Relaxed point defects in B4C (Cm)

Each is one defect in a periodic cell, named by the atoms that it adds and removes. Nearby atoms may have rearranged, and its site needn't be the most stable one. Unless it was free, the lattice is the bulk crystal's, which may come from another functional.

Ti in place of one B atom (B95C24Ti, charge -1), loosely relaxed in r2SCAN:
120
Lattice="-4.8624 0 8.8413 -8.7532 -5.5942 -0.0008 8.7532 -5.5942 0.0008" pbc="T T T"
B -4.374 -8.375 0.012
B 0.008 -5.6 0.004
B 8.68 -5.6 0.004
B 0.683 -9.715 0.533
B -3.475 -6.957 0.535
B 0.878 -7.044 0.531
B 5.267 -6.934 0.525
B 0.878 -4.161 0.523
B 5.229 -4.221 0.54
B 0.853 -1.446 0.517
B -3.536 -4.217 0.579
B -6.508 -4.592 1.168
B -5.187 -3.552 1.18
B -1.972 -7.505 1.341
B 2.392 -6.462 1.334
B -1.942 -3.662 1.321
B -1.992 -1.893 1.342
B -0.654 -10.313 1.435
B -2.027 -9.302 1.358
B 3.825 -7.433 1.407
B -6.46 -6.503 1.37
B -0.555 -6.501 1.442
B -0.553 -4.681 1.429
B 2.378 -4.675 1.351
B -0.609 -0.931 1.435
B -4.944 -7.469 1.455
B 3.798 -3.684 1.463
B 0.869 -9.772 2.263
B -3.332 -6.954 2.317
B 0.955 -7.011 2.276
B -3.15 -4.269 2.337
B 0.944 -4.172 2.28
B 5.304 -4.22 2.296
B -3.439 -1.395 2.282
B 0.868 -1.448 2.287
Ti -4.938 -5.34 2.522
B -2.546 -8.406 2.814
B 1.826 -5.588 2.796
B -2.511 -2.783 2.793
B -4.341 -8.376 2.944
B -8.792 -5.599 2.921
B -7.09 -5.638 2.887
B 0.034 -5.595 2.922
B -4.358 -2.879 2.869
C 1.063 -8.395 3.094
C -3.054 -5.61 3.076
C 5.443 -5.607 3.116
C 1.075 -2.81 3.113
B -0.27 -8.385 3.593
B 4.102 -5.609 3.593
B -0.271 -2.8 3.577
C -1.603 -8.395 4.106
C -6.097 -5.601 4.114
C 2.765 -5.59 4.091
C -1.596 -2.789 4.109
B -6.802 -8.386 4.435
C -5.07 -8.377 4.413
C -9.475 -5.593 4.421
B -2.418 -5.612 4.447
C -0.666 -5.591 4.432
B -6.817 -2.811 4.421
C -5.082 -2.828 4.374
B -2.442 -0.001 4.443
B 2.812 -6.966 4.937
B -5.926 -6.93 4.932
B -5.949 -4.269 4.926
B -1.568 -9.752 4.975
B -1.546 -7.032 4.978
B -1.546 -4.161 4.965
B 2.826 -4.225 4.958
B -1.556 -1.435 4.966
B -4.429 -3.719 5.747
B -4.428 -1.913 5.75
B -4.416 -9.285 5.783
B -4.413 -7.48 5.768
B -8.805 -6.496 5.793
B -0.047 -6.501 5.796
B -8.816 -4.694 5.792
B -0.037 -4.698 5.787
B -3.01 -10.277 5.867
B -7.371 -7.485 5.868
B 1.375 -7.489 5.857
B -2.997 -6.505 5.867
B -3 -4.69 5.851
B -7.385 -3.706 5.861
B 1.385 -3.701 5.873
B -3.01 -0.913 5.859
B -1.503 -9.749 6.73
B -5.852 -6.97 6.697
B -1.508 -7.037 6.721
B 2.892 -6.977 6.679
B -5.863 -4.228 6.684
B -1.485 -4.174 6.708
B 2.907 -4.212 6.702
B -1.496 -1.418 6.714
B -4.926 -8.377 7.226
B -9.379 -5.59 7.236
B -0.618 -5.597 7.226
B -4.987 -2.808 7.192
B -6.758 -8.393 7.334
B -11.196 -5.593 7.327
B -2.408 -5.605 7.329
B -6.772 -2.796 7.316
C -1.379 -8.378 7.533
C -5.736 -5.595 7.53
C 2.993 -5.607 7.502
C -1.356 -2.793 7.541
B -7.079 -5.57 8.008
B 1.649 -5.578 7.97
B -2.707 -2.806 7.988
B -2.51 -8.612 8.512
C -4.02 -8.401 8.535
C -8.417 -5.58 8.528
C 0.331 -5.568 8.521
C -4.048 -2.801 8.492
C -7.502 -8.4 8.823
B -0.407 -8.351 8.76
C -11.973 -5.608 8.796
C -3.124 -5.589 8.818
C -7.475 -2.768 8.804

Ti in place of one B atom (B95C24Ti, charge -3), loosely relaxed in r2SCAN:
120
Lattice="-4.8624 0 8.8413 -8.7532 -5.5942 -0.0008 8.7532 -5.5942 0.0008" pbc="T T T"
B 0.019 -5.593 0.005
B 0.693 -9.722 0.53
B 0.888 -7.043 0.527
B 5.255 -6.947 0.537
B 5.256 -4.239 0.539
B 0.887 -4.142 0.527
B 0.693 -1.464 0.528
B -3.538 -6.955 0.601
B -3.538 -4.231 0.6
B -5.211 -7.617 1.175
B -6.524 -6.547 1.203
B -6.523 -4.647 1.202
B -5.211 -3.573 1.168
B 2.396 -6.48 1.327
B 2.398 -4.707 1.327
B -0.66 -10.296 1.447
B -2.003 -9.289 1.36
B -1.932 -7.52 1.35
B 3.82 -7.455 1.411
B -0.535 -6.504 1.444
B -0.536 -4.68 1.441
B -1.935 -3.669 1.351
B 3.823 -3.73 1.413
B -2.003 -1.9 1.36
B -0.66 -0.89 1.45
B -3.44 -9.792 2.284
B 0.863 -9.758 2.252
B 0.969 -7.01 2.275
B 5.31 -6.988 2.284
B -3.182 -6.903 2.344
Ti -4.876 -5.593 2.276
B -3.182 -4.283 2.346
B 0.968 -4.173 2.275
B 0.861 -1.427 2.253
B -2.538 -8.396 2.804
B 1.843 -5.591 2.791
B -2.54 -2.791 2.805
B -4.367 -8.303 2.869
B -8.745 -5.594 2.932
B -7.029 -5.592 2.858
B 0.052 -5.592 2.924
B -4.369 -2.883 2.868
C 1.08 -8.386 3.092
C -3.018 -5.592 3.112
C 5.461 -5.593 3.108
C 1.082 -2.798 3.092
B -0.273 -8.398 3.539
B -0.271 -2.784 3.539
B 4.122 -5.594 3.583
C -6.021 -5.594 4.05
C -1.587 -8.393 4.106
C 2.785 -5.592 4.086
C -1.587 -2.789 4.104
B -6.798 -8.366 4.421
C -5.069 -8.355 4.375
B -11.173 -5.595 4.434
C -9.449 -5.59 4.427
C -0.645 -5.59 4.441
B -6.799 -2.82 4.421
C -5.069 -2.829 4.374
B -2.392 -5.593 4.47
B 2.833 -6.974 4.937
B -5.91 -6.902 4.905
B -5.907 -4.284 4.904
B 2.837 -4.211 4.937
B -1.546 -9.749 4.971
B -1.521 -7.029 4.978
B -1.518 -4.155 4.979
B -1.541 -1.437 4.971
B -4.397 -7.47 5.745
B -4.399 -3.718 5.748
B -2.994 -10.274 5.85
B -4.4 -9.274 5.755
B -8.797 -6.496 5.801
B -0.026 -6.5 5.803
B -8.798 -4.692 5.799
B -0.026 -4.684 5.802
B -4.401 -1.915 5.75
B -7.353 -7.473 5.861
B 1.4 -7.496 5.86
B -2.975 -6.499 5.863
B -2.976 -4.683 5.858
B -7.354 -3.711 5.863
B 1.401 -3.687 5.864
B -2.993 -0.912 5.851
B -5.828 -9.796 6.679
B -1.495 -9.748 6.728
B -5.833 -6.963 6.685
B -1.49 -7.032 6.721
B -5.835 -4.222 6.684
B -1.491 -4.15 6.724
B -5.83 -1.39 6.678
B -1.493 -1.438 6.729
B -4.9 -8.371 7.206
B -9.377 -5.593 7.24
B -0.608 -5.591 7.228
B -4.903 -2.812 7.206
B -6.729 -8.387 7.323
B -11.21 -5.592 7.312
B -2.397 -5.594 7.324
B -6.732 -2.799 7.321
C -1.367 -8.377 7.535
C -5.744 -5.593 7.537
C 2.979 -5.594 7.479
C -1.368 -2.805 7.541
B -7.084 -5.592 8.047
B 1.643 -5.59 7.964
B -2.493 -8.588 8.527
C -4.007 -8.402 8.531
C -8.43 -5.592 8.548
C 0.337 -5.591 8.529
C -4.012 -2.782 8.529
B -2.498 -2.596 8.536
B -9.139 -8.415 8.762
C -7.463 -8.396 8.813
C -12.024 -5.591 8.766
C -3.115 -5.592 8.812
B 3.782 -5.593 8.84
B -9.142 -2.771 8.76
C -7.463 -2.784 8.811

Ti in place of one B atom (B95C24Ti, charge -2, atomic moments summing to 0.7 μB), loosely relaxed in r2SCAN:
120
Lattice="-4.8624 0 8.8413 -8.7532 -5.5942 -0.0008 8.7532 -5.5942 0.0008" pbc="T T T"
B -4.371 -8.368 0.012
B 0.705 -9.72 0.54
B -3.47 -6.952 0.539
B 0.891 -7.044 0.525
B 5.274 -6.935 0.519
B 0.892 -4.16 0.52
B 5.237 -4.217 0.534
B 0.855 -1.446 0.53
B -3.546 -4.224 0.587
B -6.485 -4.638 1.17
B -5.2 -3.549 1.164
B -1.964 -7.509 1.328
B 2.403 -6.46 1.329
B 2.391 -4.675 1.349
B -1.936 -3.662 1.316
B -1.979 -1.889 1.334
B -0.649 -10.316 1.431
B -2.017 -9.307 1.351
B 3.834 -7.43 1.399
B -6.415 -6.486 1.359
B -0.545 -6.502 1.434
B -0.541 -4.679 1.422
B -0.608 -0.919 1.43
B -4.944 -7.467 1.452
B 3.811 -3.681 1.461
B 0.887 -9.776 2.255
B 0.965 -7.011 2.27
B -3.311 -6.941 2.314
B -3.133 -4.271 2.332
B 0.955 -4.172 2.276
B 5.319 -4.219 2.29
B -3.427 -1.397 2.277
B 0.887 -1.444 2.272
Ti -4.952 -5.3 2.55
B -2.535 -8.405 2.803
B 1.835 -5.589 2.792
B -2.499 -2.782 2.784
B -4.33 -8.373 2.931
B -8.777 -5.604 2.92
B -7.087 -5.635 2.916
B 0.043 -5.596 2.916
B -4.349 -2.882 2.855
C 1.078 -8.394 3.088
C -3.017 -5.62 3.057
C 5.462 -5.605 3.109
C 1.089 -2.81 3.105
B -0.26 -8.399 3.57
B 4.119 -5.61 3.576
B -0.26 -2.783 3.555
C -1.588 -8.396 4.098
C 2.782 -5.592 4.083
C -1.581 -2.789 4.103
C -6.141 -5.607 4.152
B -6.792 -8.387 4.432
C -5.058 -8.375 4.408
B -11.182 -5.598 4.435
C -9.466 -5.597 4.417
B -2.41 -5.609 4.434
C -0.648 -5.592 4.43
B -6.806 -2.813 4.418
C -5.07 -2.835 4.366
B 2.826 -6.969 4.928
B -5.925 -6.93 4.939
B -5.952 -4.277 4.934
B -1.557 -9.753 4.967
B -1.529 -7.029 4.967
B -1.532 -4.162 4.958
B 2.84 -4.225 4.951
B -1.546 -1.437 4.962
B -4.421 -3.721 5.743
B -4.416 -1.914 5.742
B -4.404 -9.285 5.778
B -4.403 -7.483 5.765
B -8.795 -6.498 5.792
B -0.033 -6.5 5.793
B -8.807 -4.695 5.787
B -2.988 -4.691 5.842
B -0.025 -4.698 5.783
B -3 -10.28 5.859
B -7.362 -7.494 5.873
B 1.389 -7.487 5.852
B -2.984 -6.505 5.857
B -7.378 -3.7 5.863
B 1.399 -3.706 5.869
B -3 -0.914 5.851
B -5.833 -9.81 6.697
B -1.493 -9.749 6.721
B -5.841 -6.977 6.701
B -1.495 -7.037 6.711
B 2.906 -6.975 6.671
B -5.854 -4.224 6.687
B -1.476 -4.174 6.701
B -1.487 -1.418 6.71
B -4.907 -8.381 7.227
B -9.371 -5.589 7.232
B -0.607 -5.597 7.22
B -4.972 -2.806 7.188
B -6.746 -8.402 7.334
B -11.193 -5.592 7.318
B -2.397 -5.605 7.32
B -6.76 -2.787 7.315
C -1.363 -8.377 7.521
C -5.728 -5.596 7.529
C 3.001 -5.609 7.498
C -1.349 -2.797 7.535
B -7.07 -5.568 8.011
B 1.661 -5.58 7.978
B -2.692 -2.787 8.015
B -2.479 -8.612 8.519
C -3.997 -8.404 8.538
C -8.409 -5.578 8.522
C 0.337 -5.566 8.517
C -4.04 -2.798 8.494
C -7.486 -8.404 8.821
B -0.393 -8.357 8.752
C -11.976 -5.606 8.774
B -4.84 -5.599 8.84
C -3.109 -5.588 8.813
B 3.836 -5.605 8.839
C -7.457 -2.758 8.801

Ti in place of one B atom (B95C24Ti, atomic moments summing to 0.7 μB), loosely relaxed in r2SCAN:
120
Lattice="-4.8624 0 8.8413 -8.7532 -5.5942 -0.0008 8.7532 -5.5942 0.0008" pbc="T T T"
B -4.367 -8.381 0.005
B 0.016 -5.593 0
B 8.719 -5.588 0
B -4.376 -2.801 0
B 0.821 -9.737 0.531
B -3.472 -6.96 0.522
B 0.89 -7.024 0.528
B 5.242 -6.954 0.53
B -3.472 -4.225 0.524
B 0.887 -4.159 0.525
B 5.239 -4.231 0.535
B 0.857 -1.446 0.522
B -2.006 -9.304 1.337
B -1.949 -7.516 1.319
B -6.429 -4.673 1.329
B -1.956 -3.674 1.31
B -2.004 -1.889 1.339
B -0.612 -10.283 1.415
B -4.937 -7.481 1.446
B -6.45 -6.512 1.371
B -0.549 -6.502 1.429
B 2.393 -6.491 1.355
B -0.552 -4.681 1.424
B 2.391 -4.689 1.353
B -4.963 -3.687 1.415
B -0.606 -0.916 1.423
B 3.813 -7.483 1.452
B 3.809 -3.688 1.455
B 0.876 -9.757 2.279
B -3.264 -6.952 2.288
B 0.952 -7.012 2.277
B 5.325 -6.97 2.282
B -3.26 -4.245 2.284
B 0.947 -4.172 2.277
B 5.324 -4.215 2.287
B 0.864 -1.441 2.284
Ti -4.949 -5.597 2.74
B -2.523 -8.412 2.8
B 1.824 -5.59 2.798
B -2.529 -2.784 2.796
B -4.323 -8.364 2.935
B -8.817 -5.591 2.909
B -7.116 -5.61 2.891
B 0.032 -5.592 2.915
B -4.336 -2.829 2.919
C -3.023 -5.591 3.032
C 1.069 -8.386 3.103
C 5.442 -5.595 3.111
C 1.067 -2.804 3.109
B -0.264 -8.383 3.599
B 4.1 -5.596 3.589
B -0.271 -2.803 3.592
C -1.599 -8.395 4.104
C 2.764 -5.59 4.092
C -1.605 -2.789 4.101
C -6.204 -5.593 4.189
B -6.813 -8.39 4.432
C -5.075 -8.366 4.405
C -9.491 -5.59 4.412
B -2.415 -5.595 4.424
C -0.666 -5.591 4.425
B 6.3 -5.593 4.444
B -6.815 -2.798 4.43
C -5.077 -2.818 4.399
B 2.812 -6.957 4.948
B -1.575 -9.752 4.966
B -1.546 -7.025 4.96
B -5.967 -6.935 4.952
B -5.966 -4.251 4.953
B -1.548 -4.158 4.96
B 2.818 -4.227 4.95
B -1.57 -1.433 4.964
B -4.431 -9.28 5.775
B -4.433 -7.472 5.764
B -8.817 -6.494 5.782
B -0.041 -6.491 5.785
B -8.818 -4.692 5.781
B -3.005 -4.685 5.848
B -0.04 -4.694 5.781
B -4.437 -3.713 5.763
B -4.435 -1.907 5.768
B -3.019 -10.275 5.868
B -7.394 -7.492 5.87
B 1.374 -7.477 5.862
B -3.003 -6.497 5.853
B -7.395 -3.691 5.871
B 1.377 -3.707 5.867
B -3.019 -0.91 5.87
B -1.501 -9.764 6.711
B -5.872 -6.966 6.701
B -1.486 -7.014 6.702
B 2.887 -6.968 6.693
B -5.873 -4.218 6.7
B -1.486 -4.168 6.703
B 2.892 -4.217 6.695
B -1.499 -1.418 6.712
B -4.989 -8.381 7.213
B -9.377 -5.591 7.228
B -0.612 -5.59 7.223
B -4.996 -2.801 7.211
B -6.783 -8.399 7.328
B -11.181 -5.59 7.338
B -2.403 -5.593 7.325
B -6.788 -2.785 7.325
C -1.361 -8.386 7.53
C -5.724 -5.593 7.528
C 3.005 -5.593 7.515
C -1.356 -2.792 7.537
B -2.699 -8.402 8.025
B -7.068 -5.59 7.987
B 1.659 -5.589 7.988
B -2.705 -2.8 7.992
C -4.047 -8.387 8.509
C -8.405 -5.592 8.504
C 0.327 -5.589 8.521
C -4.045 -2.798 8.499
C -7.502 -8.408 8.811
C -11.933 -5.585 8.815
C -3.112 -5.59 8.819
C -7.505 -2.772 8.806

Ti in place of one B atom (B95C24Ti, charge +2, atomic moments summing to 0.7 μB), loosely relaxed in r2SCAN:
120
Lattice="-4.8624 0 8.8413 -8.7532 -5.5942 -0.0008 8.7532 -5.5942 0.0008" pbc="T T T"
B 0.836 -9.73 0.515
B -3.468 -6.963 0.498
B 0.89 -7.029 0.52
B 5.242 -6.959 0.526
B -3.466 -4.233 0.497
B 0.888 -4.167 0.52
B 5.245 -4.235 0.524
B 0.838 -1.464 0.514
B -2.004 -9.302 1.336
B -1.95 -7.513 1.322
B -6.457 -6.507 1.346
B -6.458 -4.693 1.343
B 2.391 -4.697 1.349
B -1.947 -3.681 1.323
B -2.004 -1.894 1.334
B -0.603 -10.28 1.416
B -4.914 -7.492 1.437
B 3.809 -7.493 1.449
B -0.547 -6.505 1.426
B 2.39 -6.502 1.352
B -0.547 -4.688 1.423
B -4.913 -3.702 1.44
B 3.809 -3.702 1.449
B -0.603 -0.913 1.418
B 0.876 -9.744 2.275
B -3.323 -6.993 2.269
B 0.954 -7.018 2.272
B 5.328 -6.965 2.277
B -3.315 -4.203 2.27
B 0.954 -4.176 2.272
B 5.328 -4.23 2.276
B 0.876 -1.45 2.274
Ti -4.961 -5.595 2.694
B -2.525 -8.418 2.801
B 1.831 -5.597 2.794
B -2.523 -2.775 2.802
B -4.33 -8.396 2.935
B -8.825 -5.599 2.903
B -7.109 -5.598 2.863
B 0.041 -5.598 2.907
B -4.33 -2.802 2.936
C -2.99 -5.595 3.019
C 1.072 -8.391 3.101
C 5.439 -5.598 3.105
C 1.072 -2.805 3.1
B -0.261 -8.381 3.606
B 4.099 -5.596 3.597
B -0.26 -2.814 3.606
C -1.602 -8.401 4.096
C -6.149 -5.599 4.15
C 2.762 -5.596 4.091
C -1.601 -2.792 4.097
C -5.075 -8.378 4.399
C -9.488 -5.596 4.404
B -2.375 -5.598 4.431
C -0.661 -5.596 4.411
B 6.301 -5.598 4.437
B -6.811 -2.799 4.424
C -5.075 -2.814 4.4
B 1.942 -2.804 4.424
B -5.952 -6.952 4.942
B 2.813 -6.958 4.947
B -5.946 -4.243 4.942
B 2.816 -4.236 4.946
B -1.571 -9.758 4.958
B -1.54 -7.045 4.958
B -1.54 -4.15 4.96
B -1.568 -1.436 4.957
B -4.43 -9.287 5.769
B -4.431 -7.479 5.756
B -8.812 -6.5 5.769
B -3.002 -6.508 5.839
B -0.039 -6.501 5.776
B -8.811 -4.698 5.768
B -3.002 -4.687 5.839
B -0.038 -4.697 5.776
B -4.43 -3.718 5.76
B -4.431 -1.91 5.766
B -3.015 -10.279 5.864
B -7.391 -7.49 5.856
B 1.376 -7.485 5.855
B -7.389 -3.706 5.858
B 1.377 -3.709 5.858
B -3.015 -0.914 5.866
B -1.493 -9.77 6.702
B -5.865 -6.967 6.693
B -1.48 -7.022 6.698
B 2.889 -6.974 6.692
B -5.866 -4.227 6.693
B -1.481 -4.174 6.699
B 2.892 -4.22 6.691
B -1.492 -1.425 6.701
B -4.993 -8.385 7.207
B -9.367 -5.597 7.215
B -0.611 -5.598 7.217
B -4.994 -2.807 7.208
B -6.784 -8.395 7.319
B -11.164 -5.599 7.331
B -2.406 -5.598 7.319
B -6.782 -2.799 7.322
C -1.356 -8.399 7.526
C -5.714 -5.597 7.516
C 3.014 -5.596 7.512
C -1.355 -2.797 7.525
B -2.71 -8.379 7.966
B -7.06 -5.598 7.963
B 1.665 -5.596 7.978
B -2.709 -2.815 7.965
C -4.042 -8.386 8.496
C -8.396 -5.597 8.496
C 0.331 -5.599 8.512
C -4.04 -2.808 8.496
C -7.506 -8.396 8.804
C -11.915 -5.597 8.812
B -4.848 -5.598 8.834
C -3.116 -5.597 8.812
B 3.873 -5.598 8.828
B -9.237 -2.803 8.832
C -7.503 -2.796 8.806
B -0.484 -2.799 8.833

Ti in place of one B atom (B95C24Ti, charge +1), loosely relaxed in r2SCAN:
120
Lattice="-4.8624 0 8.8413 -8.7532 -5.5942 -0.0008 8.7532 -5.5942 0.0008" pbc="T T T"
B -4.37 -2.805 0.033
B 4.364 -2.8 0.028
C -6.773 -5.614 0.109
B -3.507 -6.959 0.539
B 0.871 -7.049 0.528
B -3.488 -4.232 0.543
B 0.878 -4.151 0.524
B 0.928 -1.363 0.507
B 5.214 -6.958 0.569
B 5.22 -4.233 0.565
B 1.016 -9.722 0.664
B -1.974 -9.293 1.329
B -1.994 -7.498 1.341
B 2.381 -4.703 1.35
B -1.974 -3.684 1.341
B -1.976 -1.872 1.327
B -0.527 -10.271 1.379
B -6.316 -6.513 1.415
B -0.574 -6.512 1.426
B 2.378 -6.515 1.353
B -0.567 -4.689 1.419
B -0.552 -0.859 1.356
B -4.927 -7.491 1.476
B 3.803 -7.503 1.474
B -6.278 -4.693 1.45
B -4.9 -3.705 1.491
B 3.803 -3.701 1.47
B -3.413 -6.972 2.285
B 0.934 -7.026 2.277
B 5.335 -6.969 2.299
B -7.796 -4.173 2.326
B -3.388 -4.216 2.288
B 0.937 -4.178 2.265
B 5.34 -4.222 2.294
B 0.93 -1.402 2.253
B -2.537 -8.396 2.795
B -6.912 -5.597 2.835
B 1.802 -5.603 2.786
B -2.524 -2.786 2.795
B -4.33 -8.394 2.919
B -8.742 -5.598 2.884
B 0.009 -5.599 2.902
B -4.318 -2.804 2.93
C 1.078 -8.389 3.111
C -3.29 -5.595 3.097
C 5.45 -5.594 3.129
C 1.06 -2.791 3.058
B 4.089 -5.606 3.547
B -0.267 -8.401 3.581
B -4.638 -5.593 3.562
B -0.276 -2.786 3.552
C -1.605 -8.396 4.095
C -5.959 -5.604 4.116
C 2.753 -5.606 4.069
C -1.6 -2.798 4.102
C -5.085 -8.398 4.383
C -9.474 -5.592 4.391
B -2.452 -5.603 4.433
C -0.717 -5.599 4.399
B -6.802 -2.822 4.41
C -5.066 -2.807 4.399
B 1.922 -2.771 4.373
B -2.449 -0.008 4.452
B -5.926 -6.964 4.947
B 2.812 -6.985 4.913
B 2.779 -4.216 4.872
B -1.56 -9.743 4.962
B -1.565 -7.035 4.952
B -5.919 -4.241 4.953
B -1.58 -4.165 4.953
B -1.55 -1.446 4.958
B -8.796 -6.488 5.749
B -8.79 -4.697 5.747
B -4.486 -9.319 5.766
B -7.391 -7.459 5.822
B -4.436 -7.532 5.78
B 1.346 -7.531 5.819
B -0.054 -6.504 5.768
B -0.076 -4.7 5.757
B -7.375 -3.726 5.837
B -4.428 -3.692 5.786
B 1.294 -3.656 5.782
B -4.441 -1.895 5.79
B -2.99 -10.292 5.904
B -3.016 -6.522 5.867
B -3.02 -4.692 5.863
B -2.987 -0.925 5.898
B 2.819 -7.018 6.637
B 2.709 -4.198 6.587
B -5.887 -6.979 6.699
B -1.487 -7.021 6.699
B -10.193 -4.159 6.705
B -5.869 -4.225 6.701
B -1.499 -4.179 6.701
B -1.446 -1.443 6.703
B -5.045 -8.434 7.223
B -9.295 -5.592 7.206
B -0.637 -5.597 7.225
C 2.553 -5.614 7.223
B -5.001 -2.789 7.235
B -6.851 -8.373 7.306
B -2.422 -5.603 7.324
B -6.807 -2.818 7.319
B -11.02 -5.605 7.389
C -1.322 -8.392 7.537
C -5.724 -5.609 7.515
C -1.348 -2.805 7.534
Ti -4.51 -10.784 7.894
B -2.666 -8.358 7.985
B -7.05 -5.593 8.033
B -2.693 -2.813 8.008
B 1.488 -5.631 8.106
C -4.011 -8.443 8.488
C -8.393 -5.593 8.521
C -4.028 -2.775 8.506
C 0.177 -5.593 8.599
C -7.533 -8.398 8.816
B -4.848 -5.604 8.833
C -3.124 -5.603 8.815
C -7.514 -2.791 8.821
